Relaxed point defects in Mo3Zn2O8 (P63mc)

Each is one defect in a periodic cell, named by the atoms that it adds and removes. Nearby atoms may have rearranged, and its site needn't be the most stable one. Unless it was free, the lattice is the bulk crystal's, which may come from another functional.

Zn in place of one Mo atom (Mo17O48Zn13, charge -2), loosely relaxed in r2SCAN:
78
Lattice="0 0 9.9282 8.6425 4.9897 0 0 9.9795 0" pbc="T T T"
Zn 2.793 1.713 0.162
Zn 5.778 6.766 0.256
Zn 8.552 11.57 0.258
O 4.238 10.863 1.177
O 2.912 3.364 1.301
O 1.442 5.814 1.344
O 4.32 5.843 1.299
O 7.205 5.823 1.342
O 1.422 10.764 1.294
O 8.62 13.292 1.297
O 0.161 3.233 1.409
O 5.747 3.353 1.411
O 2.851 8.314 1.414
O 5.698 8.386 1.395
O 7.12 10.824 1.412
Mo 4.473 9.355 2.414
Mo 5.653 11.41 2.406
Mo 0.023 1.421 2.505
Mo 1.654 4.256 2.51
Mo 4.163 4.293 2.477
Mo 2.903 6.457 2.492
Zn 7.312 9.081 2.494
Mo 1.243 9.216 2.476
Mo 7.38 14.217 2.492
O 1.408 2.508 3.595
O 4.406 2.572 3.628
O 5.761 4.901 3.622
O 1.517 7.528 3.628
O 4.192 7.557 3.643
O 2.858 9.87 3.617
O 7.073 12.55 3.644
O 0.169 4.841 3.716
O 7.412 7.412 3.711
O 5.846 9.923 3.724
O 2.928 5.007 3.909
O 0.008 9.928 3.908
Zn 5.769 6.715 4.416
Zn 8.589 11.604 4.416
Zn 2.904 11.628 4.458
Zn 2.881 8.312 5.091
Zn 8.621 8.324 5.091
Zn 5.765 13.302 5.091
O 1.426 4.155 6.301
O 4.316 4.172 6.276
O 7.185 4.163 6.289
O 2.866 6.661 6.293
O 8.637 6.662 6.3
O 1.427 9.143 6.278
O 4.319 9.157 6.264
O 7.193 9.151 6.291
O 5.751 11.634 6.266
O 2.874 1.666 6.402
O 5.751 6.662 6.399
O 8.627 11.644 6.399
Mo 2.881 3.549 7.439
Mo 7.372 5.718 7.45
Mo 5.747 8.539 7.447
Mo 1.248 10.699 7.444
Mo 4.499 10.706 7.447
Mo 1.612 5.722 7.451
Mo 4.135 5.726 7.455
Mo 7.002 10.708 7.45
Mo 8.629 13.512 7.451
O 1.535 2.44 8.578
O 4.219 2.452 8.558
O 5.752 5.119 8.584
O 1.319 7.423 8.59
O 4.408 7.437 8.59
O 7.086 7.432 8.605
O 2.866 10.086 8.56
O 8.628 10.103 8.608
O 7.283 12.42 8.585
O 2.876 4.993 8.863
O 8.634 4.989 8.863
O 5.748 9.984 8.864
Zn 5.747 3.341 9.42
Zn 2.859 8.32 9.422
Zn 8.631 8.32 9.444

Mo in place of one O atom (Mo19O47Zn12, charge +2), loosely relaxed in r2SCAN:
78
Lattice="0 0 9.9282 8.6425 4.9897 0 0 9.9795 0" pbc="T T T"
Zn 5.773 6.649 0.203
Zn 0.003 6.665 0.203
Zn 2.872 11.636 0.204
O 2.853 3.324 1.323
O 1.455 5.844 1.322
O 4.336 5.797 1.318
O 5.79 8.318 1.32
O 4.306 10.789 1.325
O 7.189 10.837 1.319
O 1.448 0.837 1.398
O 5.71 3.296 1.436
O 0.002 3.389 1.438
O 7.191 5.827 1.4
O 2.936 8.285 1.438
O 8.642 13.294 1.4
Mo 0 1.499 2.517
Mo 7.345 4.242 2.52
Mo 1.622 4.286 2.485
Mo 4.119 4.252 2.48
Mo 2.903 6.43 2.482
Mo 1.298 9.23 2.516
Mo 4.523 9.24 2.485
Mo 7.02 9.278 2.481
Mo 5.742 11.422 2.482
O 4.412 2.547 3.625
O 0.001 4.887 3.624
O 4.233 7.536 3.624
O 1.344 2.582 3.659
O 5.732 4.859 3.661
O 1.569 7.523 3.661
O 7.3 7.577 3.662
O 2.909 9.853 3.659
O 7.075 12.515 3.661
O 2.883 4.989 3.902
O 5.764 9.981 3.902
Zn 2.904 1.677 4.457
Zn 0 6.629 4.455
Zn 5.742 6.664 4.455
Mo 0.003 0.001 4.553
Zn 5.673 3.276 5.119
Zn 2.966 8.265 5.118
Zn 8.64 8.416 5.118
O 0.003 1.547 6.095
O 7.302 4.216 6.093
O 1.343 9.208 6.096
O 1.433 4.157 6.305
O 4.322 4.152 6.306
O 2.884 6.657 6.306
O 4.316 9.142 6.305
O 7.207 9.15 6.306
O 5.757 11.647 6.306
O 2.878 1.661 6.41
O 0 6.657 6.409
O 5.765 6.651 6.409
Mo 1.284 0.741 7.473
Mo 2.882 3.539 7.455
Mo 1.624 5.712 7.454
Mo 4.136 5.718 7.458
Mo 7.361 5.73 7.467
Mo 0 8.499 7.468
Mo 5.758 8.53 7.455
Mo 4.507 10.706 7.455
Mo 7.019 10.703 7.459
O 1.482 2.421 8.546
O 5.806 5.059 8.538
O 7.163 7.411 8.543
O 1.356 7.486 8.546
O 2.838 10.054 8.549
O 7.284 12.478 8.539
O 4.173 2.408 8.622
O 0.001 5.162 8.623
O 4.471 7.399 8.624
O 2.88 4.989 8.871
O 8.641 4.989 8.864
O 5.761 9.979 8.872
Zn 5.73 3.308 9.441
Zn 0.002 3.365 9.441
Zn 2.914 8.298 9.442

Mo in place of one O atom (Mo19O47Zn12, charge +4, atomic moments summing to 1.8 μB), loosely relaxed in r2SCAN:
78
Lattice="0 0 9.9282 8.6425 4.9897 0 0 9.9795 0" pbc="T T T"
Zn 5.718 6.681 0.139
Zn 8.6 11.624 0.134
Zn 2.89 11.622 0.2
O 1.404 0.831 1.306
O 2.842 3.308 1.337
O 1.434 5.808 1.268
O 4.29 5.806 1.326
O 7.148 5.775 1.257
O 5.715 8.304 1.341
O 7.16 10.793 1.337
O 8.583 13.278 1.262
O 5.708 3.31 1.436
O 2.852 8.269 1.412
O 8.626 8.31 1.428
O 4.282 10.795 1.361
Mo 1.562 4.285 2.428
Mo 8.544 6.407 2.39
Mo 1.208 9.206 2.401
Mo 4.138 4.254 2.456
Mo 2.843 6.479 2.488
Mo 4.455 9.244 2.503
Mo 6.975 9.233 2.47
Mo 5.73 11.403 2.502
Mo 7.339 14.196 2.46
O 1.487 7.488 3.526
O 0.025 4.803 3.624
O 5.728 4.844 3.615
O 4.191 7.498 3.61
O 7.351 7.504 3.612
O 2.782 9.754 3.638
O 7.089 12.508 3.616
O 4.359 2.562 3.69
O 2.826 5.06 3.919
O 5.745 9.943 3.902
O 8.605 14.942 3.859
Zn 5.762 6.643 4.451
Zn 8.632 11.611 4.457
Zn 1.636 1.087 4.573
Mo 2.937 3.283 4.86
Zn 8.551 8.332 5.115
Zn 2.953 8.326 5.166
Zn 5.983 13.317 5.16
O 1.562 4.161 6.229
O 4.314 4.161 6.246
O 1.473 9.248 6.242
O 0.055 1.692 6.275
O 2.91 1.784 6.323
O 7.275 4.219 6.298
O 2.92 6.664 6.289
O 4.355 9.187 6.291
O 7.232 9.19 6.282
O 5.804 11.688 6.276
O 0.053 6.687 6.386
O 5.797 6.682 6.391
Mo 0.07 8.567 7.442
Mo 5.797 8.568 7.435
Mo 4.551 10.753 7.425
Mo 7.056 10.755 7.435
Mo 1.305 0.777 7.503
Mo 1.647 5.767 7.45
Mo 4.205 5.761 7.459
Mo 7.425 5.769 7.455
Mo 2.931 3.559 7.62
O 0.047 5.128 8.544
O 5.795 5.114 8.549
O 1.404 7.459 8.539
O 1.55 2.509 8.626
O 4.266 2.489 8.624
O 4.453 7.447 8.574
O 7.114 7.454 8.578
O 2.918 10.159 8.596
O 7.365 12.45 8.572
O 5.789 10.026 8.842
O 0.043 0.029 8.872
O 2.921 5.105 8.902
Zn 2.927 8.354 9.396
Zn 8.62 8.364 9.415
Zn 5.842 13.332 9.423

Mo in place of one O atom (Mo19O47Zn12, charge +6), loosely relaxed in r2SCAN:
78
Lattice="0 0 9.9282 8.6425 4.9897 0 0 9.9795 0" pbc="T T T"
Mo 1.427 4.153 0.04
Zn 2.978 11.401 0.237
Zn 8.474 11.856 0.228
Zn 5.818 6.684 0.266
O 2.891 3.423 1.229
O 1.533 5.782 1.23
O 4.339 5.829 1.388
O 7.238 5.836 1.359
O 5.795 8.337 1.359
O 0.037 8.369 1.393
O 1.484 10.831 1.367
O 4.387 10.813 1.391
O 7.246 10.835 1.365
O 5.784 3.341 1.486
O 2.908 8.324 1.488
Mo 0.026 1.486 2.497
Mo 4.191 4.235 2.518
Mo 7.413 4.302 2.53
Mo 2.886 6.498 2.519
Mo 1.293 9.304 2.539
Mo 4.555 9.257 2.531
Mo 7.065 9.256 2.495
Mo 5.827 11.433 2.537
Mo 1.538 4.213 2.608
O 4.4 2.552 3.603
O 5.727 4.889 3.61
O 1.533 7.521 3.606
O 4.219 7.503 3.609
O 1.4 2.574 3.659
O 0.05 4.912 3.661
O 7.35 7.568 3.662
O 2.919 9.837 3.678
O 7.098 12.575 3.677
O 0.025 0.079 3.936
O 2.969 5.038 3.914
O 5.846 9.958 3.935
Zn 5.78 6.662 4.458
Zn 2.923 11.602 4.509
Zn 8.629 11.697 4.508
Zn 5.721 3.305 5.118
Zn 2.843 8.29 5.118
Zn 8.605 8.295 5.094
O 4.247 4.127 6.291
O 2.817 6.602 6.29
O 1.384 9.105 6.296
O 4.246 9.127 6.278
O 5.695 11.613 6.296
O 7.148 14.084 6.277
O 5.67 6.601 6.407
O 8.601 6.671 6.411
O 7.195 9.102 6.409
O 2.805 1.682 6.457
O 1.321 4.089 6.474
O 8.621 11.568 6.455
Mo 2.931 3.508 7.481
Mo 7.29 5.61 7.466
Mo 4.167 5.733 7.517
Mo 1.622 5.774 7.48
Mo 5.622 8.499 7.467
Mo 1.21 10.576 7.481
Mo 4.411 10.674 7.455
Mo 6.884 10.727 7.478
Mo 8.571 13.453 7.453
Zn 8.452 8.207 7.868
O 4.112 2.422 8.65
O 5.695 5.034 8.582
O 1.273 7.341 8.649
O 6.928 7.327 8.602
O 4.324 7.406 8.581
O 2.784 10.063 8.622
O 7.225 12.351 8.618
O 1.448 2.536 8.849
O 0.037 4.978 8.848
O 5.635 9.972 8.873
O 8.571 14.862 8.873
O 2.938 5.023 8.972
Zn 2.815 8.281 9.496
Zn 5.697 13.267 9.493

Mo in place of one O atom (Mo19O47Zn12, charge -2), loosely relaxed in r2SCAN:
78
Lattice="0 0 9.9282 8.6425 4.9897 0 0 9.9795 0" pbc="T T T"
Zn 0.003 6.77 0.146
Zn 2.813 1.625 0.157
Zn 5.844 6.613 0.152
O 2.845 3.32 1.269
O 4.338 5.804 1.27
O 1.442 5.863 1.276
O 5.802 8.309 1.27
O 4.306 10.793 1.274
O 7.201 10.85 1.27
O 1.45 0.852 1.436
O 5.701 3.296 1.405
O 0.004 3.396 1.4
O 7.201 5.84 1.439
O 2.945 8.285 1.406
O 0.006 8.315 1.455
Mo 1.617 4.289 2.431
Mo 4.113 4.255 2.43
Mo 2.897 6.438 2.438
Mo 4.529 9.242 2.433
Mo 7.03 9.278 2.429
Mo 5.75 11.427 2.438
Mo 0.004 1.479 2.585
Mo 7.356 4.263 2.57
Mo 1.291 9.259 2.572
O 4.366 2.522 3.576
O 1.36 2.653 3.643
O 5.654 4.843 3.625
O 0.003 4.917 3.576
O 4.278 7.512 3.572
O 7.289 7.643 3.647
O 2.989 9.834 3.631
O 7.04 12.468 3.641
O 1.61 7.485 3.651
O 2.878 4.993 3.849
O 5.772 9.981 3.848
Zn 5.803 6.628 4.432
Zn 0.003 6.656 4.426
Zn 2.839 11.617 4.437
Mo 8.628 14.907 4.837
Zn 5.584 3.232 5.086
Zn 0.001 3.445 5.107
Zn 3.041 8.227 5.092
O 0.011 1.65 6.037
O 7.118 4.142 5.964
O 1.518 9.16 5.985
O 1.441 4.183 6.282
O 4.289 4.152 6.294
O 2.897 6.638 6.279
O 4.357 9.143 6.291
O 7.204 9.17 6.284
O 5.746 11.625 6.285
O 5.733 6.661 6.375
O 8.641 11.635 6.369
O 2.91 11.653 6.381
Mo 8.633 13.562 7.319
Mo 7.346 5.676 7.356
Mo 1.299 10.687 7.367
Mo 2.86 3.539 7.469
Mo 1.622 5.733 7.458
Mo 4.134 5.711 7.469
Mo 5.783 8.526 7.464
Mo 4.51 10.699 7.467
Mo 7.023 10.721 7.46
O 1.533 2.441 8.571
O 0.001 5.113 8.576
O 5.747 5.108 8.596
O 4.424 7.437 8.577
O 7.12 7.421 8.566
O 1.336 7.456 8.564
O 2.903 10.099 8.606
O 4.23 12.42 8.578
O 7.31 12.44 8.566
O 8.639 14.965 8.763
O 2.864 4.996 8.882
O 5.778 9.98 8.879
Zn -0.001 3.323 9.401
Zn 2.877 8.316 9.406
Zn 5.767 13.306 9.407

Mo in place of one O atom (Mo19O47Zn12, charge +1, atomic moments summing to 0.9 μB), loosely relaxed in r2SCAN:
78
Lattice="0 0 9.9282 8.6425 4.9897 0 0 9.9795 0" pbc="T T T"
Zn 2.857 1.649 0.197
Zn 5.787 6.64 0.196
Zn 0.003 6.682 0.196
O 2.855 3.323 1.317
O 1.452 5.845 1.317
O 4.337 5.799 1.314
O 5.788 8.315 1.316
O 4.306 10.79 1.319
O 7.191 10.836 1.314
O 1.448 0.836 1.419
O 5.713 3.298 1.435
O 0.002 3.385 1.436
O 7.194 5.826 1.418
O 0.001 8.307 1.418
O 2.933 8.288 1.437
Mo 0 1.487 2.545
Mo 7.355 4.247 2.543
Mo 1.621 4.283 2.477
Mo 4.122 4.252 2.474
Mo 2.901 6.433 2.476
Mo 1.288 9.236 2.545
Mo 4.52 9.241 2.477
Mo 7.022 9.275 2.474
Mo 5.744 11.424 2.474
O 4.405 2.543 3.62
O 0.001 4.894 3.619
O 4.239 7.533 3.619
O 1.351 2.598 3.658
O 5.717 4.857 3.659
O 1.578 7.511 3.66
O 7.294 7.591 3.66
O 2.926 9.85 3.658
O 7.066 12.502 3.659
O 2.883 4.99 3.891
O 5.764 9.981 3.891
Zn 2.895 1.672 4.458
Zn 0 6.638 4.456
Zn 5.749 6.66 4.456
Mo 8.641 4.988 4.621
Zn 5.658 3.267 5.122
Zn 2.981 8.257 5.122
Zn 8.642 8.433 5.122
O 0.004 1.582 6.03
O 7.27 4.197 6.032
O 1.372 9.191 6.032
O 1.437 4.169 6.31
O 4.313 4.151 6.312
O 2.892 6.65 6.312
O 4.329 9.139 6.311
O 7.205 9.159 6.312
O 5.751 11.639 6.312
O 2.881 1.664 6.409
O 0 6.654 6.408
O 5.763 6.652 6.408
Mo 1.268 0.732 7.443
Mo 7.376 5.721 7.438
Mo 0 8.517 7.439
Mo 2.876 3.536 7.468
Mo 1.624 5.721 7.467
Mo 4.143 5.714 7.47
Mo 5.766 8.525 7.468
Mo 4.5 10.702 7.467
Mo 7.02 10.71 7.47
O 1.5 2.42 8.565
O 4.188 2.418 8.619
O 0 5.142 8.618
O 5.798 5.079 8.564
O 4.453 7.409 8.618
O 7.142 7.409 8.567
O 1.345 7.47 8.567
O 2.846 10.069 8.566
O 7.297 12.462 8.564
O -0.001 0 8.838
O 2.88 4.99 8.881
O 5.761 9.979 8.881
Zn 0 3.346 9.438
Zn 5.746 3.318 9.437
Zn 2.898 8.307 9.438

Mo in place of one O atom (Mo19O47Zn12, charge +5, atomic moments summing to 0.9 μB), loosely relaxed in r2SCAN:
78
Lattice="0 0 9.9282 8.6425 4.9897 0 0 9.9795 0" pbc="T T T"
Zn 5.721 6.69 0.126
Zn 8.61 11.63 0.127
Zn 2.891 11.624 0.205
O 1.401 0.836 1.311
O 1.429 5.813 1.278
O 4.281 5.809 1.301
O 7.136 5.768 1.257
O 5.705 8.301 1.343
O 7.167 10.78 1.326
O 8.582 13.271 1.27
O 2.834 3.305 1.353
O 5.706 3.312 1.434
O 2.849 8.274 1.42
O 8.63 8.309 1.428
O 4.28 10.805 1.372
Mo 1.557 4.298 2.423
Mo 4.14 4.298 2.427
Mo 8.529 6.398 2.38
Mo 1.207 9.211 2.406
Mo 2.841 6.498 2.507
Mo 4.452 9.248 2.507
Mo 6.975 9.218 2.468
Mo 5.756 11.39 2.482
Mo 7.337 14.187 2.454
O 1.481 7.486 3.533
O 0.027 4.788 3.626
O 5.7 4.808 3.627
O 4.196 7.495 3.607
O 7.349 7.495 3.613
O 2.772 9.763 3.644
O 7.061 12.501 3.624
O 4.251 2.519 3.731
O 2.835 5.045 3.92
O 8.599 4.971 3.857
O 5.756 9.945 3.895
Zn 5.76 6.629 4.457
Zn 8.623 11.599 4.454
Zn 1.601 1.044 4.654
Mo 2.998 3.268 4.854
Zn 8.53 8.329 5.121
Zn 2.956 8.331 5.171
Zn 6.028 13.323 5.179
O 1.605 4.141 6.181
O 4.308 4.182 6.22
O 1.477 9.259 6.246
O 0.071 1.691 6.273
O 2.918 1.784 6.317
O 7.291 4.232 6.308
O 2.918 6.669 6.28
O 4.358 9.192 6.292
O 7.233 9.197 6.283
O 5.8 11.7 6.279
O 0.055 6.689 6.381
O 5.798 6.685 6.394
Mo 1.642 5.765 7.432
Mo 0.078 8.567 7.447
Mo 5.799 8.573 7.432
Mo 4.551 10.755 7.426
Mo 7.055 10.763 7.433
Mo 1.314 0.779 7.523
Mo 4.203 5.766 7.454
Mo 7.43 5.781 7.461
Mo 2.932 3.557 7.614
O 0.054 5.127 8.523
O 5.793 5.113 8.535
O 1.417 7.448 8.529
O 1.556 2.523 8.621
O 4.263 2.501 8.619
O 4.452 7.445 8.565
O 7.115 7.458 8.581
O 2.922 10.163 8.61
O 7.375 12.452 8.575
O 5.791 10.031 8.841
O 0.046 0.031 8.879
O 2.915 5.111 8.884
Zn 2.933 8.351 9.401
Zn 8.623 8.374 9.414
Zn 5.846 13.336 9.418

Mo in place of one O atom (Mo19O47Zn12, charge +3, atomic moments summing to 2.8 μB), loosely relaxed in r2SCAN:
78
Lattice="0 0 9.9282 8.6425 4.9897 0 0 9.9795 0" pbc="T T T"
Zn 5.746 6.701 0.136
Zn 8.596 11.63 0.135
Zn 2.889 11.625 0.2
O 1.419 0.836 1.32
O 2.847 3.327 1.311
O 1.44 5.832 1.255
O 4.315 5.833 1.268
O 7.18 5.795 1.254
O 5.731 8.33 1.344
O 7.162 10.816 1.345
O 8.601 13.29 1.261
O 5.734 3.325 1.422
O 2.865 8.304 1.41
O 8.62 8.32 1.427
O 4.291 10.814 1.358
Mo 1.585 4.309 2.41
Mo 4.146 4.289 2.418
Mo 8.565 6.421 2.409
Mo 1.218 9.206 2.413
Mo 2.885 6.482 2.462
Mo 4.468 9.267 2.509
Mo 6.984 9.26 2.479
Mo 5.722 11.428 2.514
Mo 7.352 14.214 2.462
O 1.508 7.506 3.544
O 0.037 4.815 3.622
O 5.752 4.879 3.583
O 4.214 7.512 3.602
O 7.355 7.518 3.616
O 2.803 9.764 3.644
O 7.105 12.523 3.614
O 4.386 2.636 3.653
O 2.839 5.031 3.873
O 5.749 9.968 3.915
O 8.609 14.947 3.867
Zn 0.011 6.63 4.453
Zn 5.767 6.647 4.452
Zn 1.663 1.088 4.563
Mo 2.922 3.271 4.947
Zn 8.568 8.323 5.111
Zn 5.946 13.304 5.137
Zn 2.933 8.294 5.152
O 1.466 9.233 6.247
O 0.037 1.685 6.296
O 1.503 4.148 6.267
O 4.335 4.145 6.266
O 7.26 4.201 6.28
O 2.91 6.634 6.26
O 4.339 9.171 6.291
O 7.223 9.175 6.272
O 5.787 11.673 6.282
O 2.904 1.726 6.393
O 0.04 6.677 6.387
O 5.785 6.671 6.392
Mo 0.05 8.556 7.438
Mo 5.789 8.558 7.431
Mo 4.539 10.731 7.437
Mo 7.043 10.733 7.433
Mo 1.287 0.758 7.508
Mo 7.409 5.741 7.454
Mo 1.647 5.755 7.458
Mo 4.174 5.751 7.461
Mo 2.909 3.535 7.611
O 1.393 7.454 8.539
O 4.257 2.468 8.636
O 0.029 5.127 8.56
O 5.785 5.111 8.551
O 4.44 7.44 8.567
O 7.102 7.442 8.58
O 2.904 10.137 8.601
O 7.351 12.437 8.567
O 1.536 2.484 8.651
O 5.788 10.004 8.847
O 2.912 5.084 8.902
O 0.017 9.983 8.875
Zn 2.918 8.343 9.403
Zn 8.606 8.359 9.416
Zn 5.83 13.332 9.413

Mo in place of one O atom (Mo19O47Zn12, charge -1, atomic moments summing to 0.9 μB), loosely relaxed in r2SCAN:
78
Lattice="0 0 9.9282 8.6425 4.9897 0 0 9.9795 0" pbc="T T T"
Zn 5.845 6.611 0.148
Zn 0.007 6.748 0.148
Zn 2.822 1.629 0.172
O 2.858 3.324 1.278
O 4.343 5.809 1.278
O 1.446 5.855 1.28
O 5.793 8.304 1.279
O 4.307 10.794 1.279
O 7.202 10.837 1.277
O 1.447 0.837 1.437
O 5.71 3.296 1.405
O 0.002 3.389 1.41
O 7.208 5.83 1.429
O 0.01 8.317 1.429
O 2.937 8.288 1.41
Mo 1.622 4.285 2.439
Mo 4.125 4.259 2.437
Mo 2.897 6.44 2.439
Mo 4.523 9.244 2.44
Mo 7.024 9.271 2.439
Mo 5.752 11.422 2.438
Mo 0.005 1.481 2.576
Mo 7.358 4.249 2.551
Mo 1.284 9.245 2.575
O 4.385 2.532 3.58
O 1.367 2.636 3.637
O 0.001 4.905 3.583
O 5.688 4.858 3.633
O 1.595 7.488 3.647
O 4.248 7.529 3.582
O 7.282 7.618 3.647
O 2.967 9.846 3.637
O 7.051 12.477 3.632
O 2.884 4.994 3.852
O 5.767 9.98 3.854
Zn 2.87 1.657 4.445
Zn 5.753 6.657 4.434
Zn 8.642 11.633 4.434
Mo 8.578 4.953 4.758
Zn 5.591 3.229 5.09
Zn 0.007 3.453 5.103
Zn 2.995 8.259 5.104
O 0.028 1.624 5.964
O 7.143 4.125 5.954
O 1.421 9.192 5.962
O 1.445 4.183 6.297
O 4.294 4.157 6.294
O 2.899 6.648 6.283
O 4.344 9.139 6.299
O 7.207 9.166 6.284
O 5.747 11.62 6.293
O 2.907 1.678 6.394
O 5.753 6.656 6.374
O 8.639 11.634 6.374
Mo 7.389 5.677 7.349
Mo 8.611 13.54 7.349
Mo 1.291 0.745 7.398
Mo 2.872 3.543 7.469
Mo 1.625 5.742 7.456
Mo 4.148 5.72 7.457
Mo 5.786 8.517 7.457
Mo 4.507 10.696 7.469
Mo 7.028 10.712 7.457
O 1.545 2.449 8.599
O 4.228 2.441 8.578
O 0.005 5.111 8.573
O 5.776 5.109 8.579
O 4.429 7.429 8.573
O 7.128 7.412 8.557
O 1.342 7.457 8.556
O 2.893 10.095 8.6
O 7.311 12.427 8.578
O 8.633 14.963 8.78
O 2.881 5.008 8.872
O 5.778 9.971 8.873
Zn 5.767 3.33 9.406
Zn 2.88 8.314 9.409
Zn 8.639 8.316 9.409

Mo in place of one Zn atom (Mo19O48Zn11, charge +2, atomic moments summing to 1.9 μB), loosely relaxed in r2SCAN:
78
Lattice="0 0 9.9282 8.6425 4.9897 0 0 9.9795 0" pbc="T T T"
Zn 0.003 6.657 0.156
Zn 5.76 6.652 0.156
Zn 2.884 11.642 0.155
O 1.443 0.846 1.327
O 2.87 3.317 1.328
O 1.428 5.818 1.329
O 4.317 5.82 1.3
O 7.197 5.832 1.325
O 0 8.319 1.302
O 5.767 8.308 1.324
O 4.322 10.811 1.303
O 7.216 10.809 1.325
O 5.76 3.326 1.429
O 2.88 8.317 1.427
O 8.641 8.317 1.452
Mo 1.644 4.275 2.463
Mo 4.144 4.274 2.473
Mo 2.893 6.447 2.473
Mo 8.639 6.416 2.459
Mo 1.254 9.243 2.472
Mo 4.491 9.262 2.473
Mo 6.994 9.267 2.457
Mo 5.75 11.433 2.472
Mo 7.386 14.231 2.475
O 4.426 2.555 3.611
O 5.759 4.872 3.608
O 1.543 7.546 3.612
O 4.218 7.544 3.608
O 2.88 9.861 3.611
O 7.098 12.534 3.608
O 1.311 2.566 3.711
O 7.321 7.556 3.701
O 8.639 9.834 3.708
O 2.889 4.997 3.886
O 5.75 9.984 3.884
O 8.641 14.958 3.885
Zn 5.705 6.621 4.46
Zn 2.938 11.611 4.459
Zn 8.642 11.709 4.46
Zn 5.76 3.328 5.123
Zn 2.88 8.316 5.123
Mo 8.637 8.316 5.122
O 0.006 1.703 6.266
O 1.408 4.14 6.269
O 4.316 4.156 6.28
O 7.201 4.169 6.277
O 2.876 6.651 6.279
O 4.329 9.143 6.276
O 7.238 9.135 6.266
O 1.442 9.158 6.278
O 5.772 11.641 6.277
O -0.001 6.658 6.398
O 5.761 6.653 6.399
O 2.884 11.641 6.398
Mo 4.136 5.715 7.437
Mo 0.002 8.534 7.434
Mo 4.51 10.705 7.432
Mo 2.895 3.528 7.454
Mo 1.622 5.734 7.453
Mo 7.369 5.709 7.453
Mo 5.745 8.517 7.454
Mo 1.276 10.698 7.459
Mo 7.022 10.729 7.459
O 7.121 7.438 8.546
O 1.529 2.446 8.554
O 4.215 2.445 8.582
O 0.001 5.091 8.553
O 5.777 5.113 8.586
O 1.343 7.417 8.583
O 4.434 7.437 8.585
O 2.872 10.097 8.58
O 7.299 12.408 8.582
O 0.001 0.004 8.856
O 2.88 4.99 8.854
O 5.765 9.979 8.855
Zn 0.002 3.328 9.432
Zn 5.762 3.329 9.42
Zn 2.881 8.316 9.418

Mo in place of one Zn atom (Mo19O48Zn11, charge +3, atomic moments summing to 0.9 μB), loosely relaxed in r2SCAN:
78
Lattice="0 0 9.9282 8.6425 4.9897 0 0 9.9795 0" pbc="T T T"
Zn 0.003 6.658 0.163
Zn 5.759 6.65 0.169
Zn 2.885 11.644 0.164
O 1.444 0.86 1.339
O 2.861 3.315 1.34
O 1.421 5.814 1.335
O 4.309 5.816 1.294
O 7.199 5.843 1.334
O 0.001 8.327 1.298
O 5.775 8.304 1.331
O 4.327 10.811 1.299
O 7.224 10.807 1.333
O 5.763 3.327 1.426
O 2.878 8.322 1.427
O 8.639 8.315 1.468
Mo 1.646 4.283 2.47
Mo 4.15 4.273 2.47
Mo 8.638 6.409 2.47
Mo 2.893 6.452 2.47
Mo 1.252 9.247 2.473
Mo 4.493 9.265 2.472
Mo 6.989 9.27 2.463
Mo 5.75 11.437 2.47
Mo 7.388 14.231 2.475
O 5.759 4.871 3.606
O 4.218 7.545 3.603
O 1.544 7.551 3.609
O 2.882 9.863 3.609
O 4.427 12.534 3.611
O 7.1 12.537 3.606
O 7.33 7.567 3.747
O 1.288 2.585 3.78
O 8.637 9.822 3.758
O 2.899 5.005 3.883
O 5.744 9.991 3.885
O 8.64 14.949 3.891
Zn 5.687 6.612 4.457
Zn 0.001 6.734 4.456
Zn 2.947 11.607 4.458
Zn 2.878 8.321 5.111
Mo 8.622 8.318 5.145
Zn 5.761 13.302 5.111
O 0.03 1.715 6.24
O 1.419 4.126 6.224
O 7.266 9.126 6.232
O 4.322 4.153 6.285
O 7.196 4.165 6.275
O 2.878 6.656 6.279
O 4.33 9.137 6.276
O 1.442 9.154 6.282
O 5.773 11.636 6.278
O 5.762 6.655 6.397
O 2.89 11.634 6.397
O 8.638 11.647 6.396
Mo 2.897 3.514 7.445
Mo 1.614 5.742 7.44
Mo 4.134 5.716 7.43
Mo 7.357 5.703 7.45
Mo 4.508 10.702 7.427
Mo 8.639 13.523 7.428
Mo 5.735 8.507 7.458
Mo 1.282 10.699 7.457
Mo 7.025 10.736 7.461
O 1.524 2.451 8.537
O 0.004 5.072 8.52
O 7.136 7.445 8.511
O 4.211 2.446 8.576
O 5.784 5.117 8.586
O 1.342 7.406 8.579
O 4.439 7.443 8.587
O 2.865 10.099 8.579
O 7.294 12.396 8.582
O 2.861 4.978 8.837
O 8.641 5.002 8.848
O 5.772 9.973 8.85
Zn 0.005 3.326 9.445
Zn 5.758 3.328 9.423
Zn 2.876 8.317 9.422
